Relaxed surfaces of MnTiO4 (Cmmm)

Miller indices refer to the conventional cell with roughly a = 6.3 Å, b = 6.3 Å, c = 2.9 Å. A slab's termination, or an adsorbate's site, needn't be the most stable one. Unless it was free, the lattice is the bulk crystal's, which may come from another functional.

A (100) slab (4 Mn, 16 O and 4 Ti atoms), relaxed in r2SCAN:
24
Lattice="2.9089 0 0 0 6.3926 0 0 0 26.7339" pbc="T T F"
O 0 0 7.351
Ti 1.454 0 8.439
O 1.454 2.027 8.487
O 1.454 4.366 8.487
Mn 0 3.196 8.726
O 0 0 9.871
O 0 3.196 10.488
Mn 0 0 11.662
O 1.454 1.224 11.753
O 1.454 5.169 11.753
Ti 1.454 3.196 11.86
O 0 3.196 13.04
O 0 0 13.693
Ti 1.454 0 14.874
O 1.454 1.972 14.981
O 1.454 4.42 14.981
Mn 0 3.196 15.072
O 0 0 16.245
O 0 3.196 16.864
Mn 0 0 18.007
O 1.454 1.169 18.247
O 1.454 5.223 18.247
Ti 1.454 3.196 18.295
O 0 3.196 19.383

A (100) slab with OH added as an adsorbate (1 H, 8 Mn, 33 O and 8 Ti atoms, net moment 0.7 μB), relaxed in r2SCAN with the first 34 atoms held:
50
Lattice="5.8178 0 0 0 6.3926 0 0 0 26.7339" pbc="T T F"
O 0 0 6.101
O 2.909 0 6.101
Ti 1.454 0 7.189
Ti 4.363 0 7.189
O 1.454 2.027 7.237
O 4.363 2.027 7.237
O 1.454 4.366 7.237
O 4.363 4.366 7.237
Mn 0 3.196 7.476
Mn 2.909 3.196 7.476
O 0 0 8.621
O 2.909 0 8.621
O 0 3.196 9.238
O 2.909 3.196 9.238
Mn 0 0 10.412
Mn 2.909 0 10.412
O 1.454 1.224 10.503
O 4.363 1.224 10.503
O 1.454 5.169 10.503
O 4.363 5.169 10.503
Ti 1.454 3.196 10.61
Ti 4.363 3.196 10.61
O 0 3.196 11.79
O 2.909 3.196 11.79
O 0 0 12.443
O 2.909 0 12.443
Ti 1.454 0 13.624
Ti 4.363 0 13.624
O 1.454 1.972 13.731
O 4.363 1.972 13.731
O 1.454 4.42 13.731
O 4.363 4.42 13.731
Mn 0 3.196 13.822
Mn 2.909 3.196 13.822
O 0 0.003 14.977
O 2.909 0.014 14.968
O 0 3.181 15.612
O 2.908 3.185 15.613
Mn 2.909 6.384 16.712
O 1.512 5.194 16.909
O 4.306 5.194 16.908
Mn 5.817 6.374 16.907
O 1.491 1.175 16.956
O 4.326 1.175 16.957
Ti 1.46 3.172 17.042
Ti 4.356 3.174 17.041
O 2.909 3.193 18.137
O 5.817 3.267 18.132
O 0.001 6.257 18.728
H 0 5.313 18.969

A (100) slab with OH added as an adsorbate (1 H, 8 Mn, 33 O and 8 Ti atoms, net moment 1 μB), relaxed in r2SCAN with the first 34 atoms held:
50
Lattice="5.8178 0 0 0 6.3926 0 0 0 26.7339" pbc="T T F"
O 0 0 6.101
O 2.909 0 6.101
Ti 1.454 0 7.189
Ti 4.363 0 7.189
O 1.454 2.027 7.237
O 4.363 2.027 7.237
O 1.454 4.366 7.237
O 4.363 4.366 7.237
Mn 0 3.196 7.476
Mn 2.909 3.196 7.476
O 0 0 8.621
O 2.909 0 8.621
O 0 3.196 9.238
O 2.909 3.196 9.238
Mn 0 0 10.412
Mn 2.909 0 10.412
O 1.454 1.224 10.503
O 4.363 1.224 10.503
O 1.454 5.169 10.503
O 4.363 5.169 10.503
Ti 1.454 3.196 10.61
Ti 4.363 3.196 10.61
O 0 3.196 11.79
O 2.909 3.196 11.79
O 0 0 12.443
O 2.909 0 12.443
Ti 1.454 0 13.624
Ti 4.363 0 13.624
O 1.454 1.972 13.731
O 4.363 1.972 13.731
O 1.454 4.42 13.731
O 4.363 4.42 13.731
Mn 0 3.196 13.822
Mn 2.909 3.196 13.822
O 2.914 0.013 14.986
O 5.814 0.002 14.99
O 0 3.187 15.618
O 2.91 3.172 15.619
Mn 5.768 0.011 16.736
Mn 2.892 6.356 16.83
O 1.419 5.169 16.9
O 4.383 5.195 16.931
O 1.412 1.16 16.952
O 4.359 1.161 17.028
Ti 1.441 3.093 17.032
Ti 4.362 3.196 17.036
O 5.816 3.198 18.129
O 2.901 3.26 18.141
O 2.513 5.972 18.668
H 2.796 5.039 18.821

A (100) slab (8 Mn, 32 O and 8 Ti atoms), relaxed in HSE06+D4 with the first 34 atoms held:
48
Lattice="5.8178 0 0 0 6.3926 0 0 0 26.7339" pbc="T T F"
O 0 0 6.101
O 2.909 0 6.101
Ti 1.454 0 7.189
Ti 4.363 0 7.189
O 1.454 2.027 7.237
O 4.363 2.027 7.237
O 1.454 4.366 7.237
O 4.363 4.366 7.237
Mn 0 3.196 7.476
Mn 2.909 3.196 7.476
O 0 0 8.621
O 2.909 0 8.621
O 0 3.196 9.238
O 2.909 3.196 9.238
Mn 0 0 10.412
Mn 2.909 0 10.412
O 1.454 1.224 10.503
O 4.363 1.224 10.503
O 1.454 5.169 10.503
O 4.363 5.169 10.503
Ti 1.454 3.196 10.61
Ti 4.363 3.196 10.61
O 0 3.196 11.79
O 2.909 3.196 11.79
O 0 0 12.443
O 2.909 0 12.443
Ti 1.454 0 13.624
Ti 4.363 0 13.624
O 1.454 1.972 13.731
O 4.363 1.972 13.731
O 1.454 4.42 13.731
O 4.363 4.42 13.731
Mn 0 3.196 13.822
Mn 2.909 3.196 13.822
O 0 0 14.973
O 2.909 0 14.973
O 0 3.196 15.602
O 2.909 3.196 15.602
Mn 0 0 16.729
Mn 2.909 0 16.729
O 1.454 1.163 16.961
O 4.363 1.163 16.961
Ti 1.454 3.196 17.014
Ti 4.363 3.196 17.014
O 1.454 5.23 16.961
O 4.363 5.23 16.961
O 0 3.196 18.083
O 2.909 3.196 18.083

A (100) slab with OH added as an adsorbate (1 H, 8 Mn, 33 O and 8 Ti atoms, net moment 1 μB), relaxed in HSE06+D4 with the first 34 atoms held:
50
Lattice="5.8178 0 0 0 6.3926 0 0 0 26.7339" pbc="T T F"
O 0 0 6.101
O 2.909 0 6.101
Ti 1.454 0 7.189
Ti 4.363 0 7.189
O 1.454 2.027 7.237
O 4.363 2.027 7.237
O 1.454 4.366 7.237
O 4.363 4.366 7.237
Mn 0 3.196 7.476
Mn 2.909 3.196 7.476
O 0 0 8.621
O 2.909 0 8.621
O 0 3.196 9.238
O 2.909 3.196 9.238
Mn 0 0 10.412
Mn 2.909 0 10.412
O 1.454 1.224 10.503
O 4.363 1.224 10.503
O 1.454 5.169 10.503
O 4.363 5.169 10.503
Ti 1.454 3.196 10.61
Ti 4.363 3.196 10.61
O 0 3.196 11.79
O 2.909 3.196 11.79
O 0 0 12.443
O 2.909 0 12.443
Ti 1.454 0 13.624
Ti 4.363 0 13.624
O 1.454 1.972 13.731
O 4.363 1.972 13.731
O 1.454 4.42 13.731
O 4.363 4.42 13.731
Mn 0 3.196 13.822
Mn 2.909 3.196 13.822
O 2.913 0.01 14.968
O 5.815 0.009 14.965
O 2.905 3.179 15.607
O 5.815 3.182 15.607
Mn 5.796 6.391 16.708
Mn 2.918 6.366 16.793
O 1.432 1.158 16.918
O 1.398 5.188 16.895
O 4.397 5.202 16.894
O 4.365 1.156 16.98
Ti 1.437 3.093 16.992
Ti 4.366 3.193 16.998
O 5.813 3.181 18.078
O 2.898 3.281 18.089
O 2.498 5.915 18.612
H 2.744 4.959 18.711
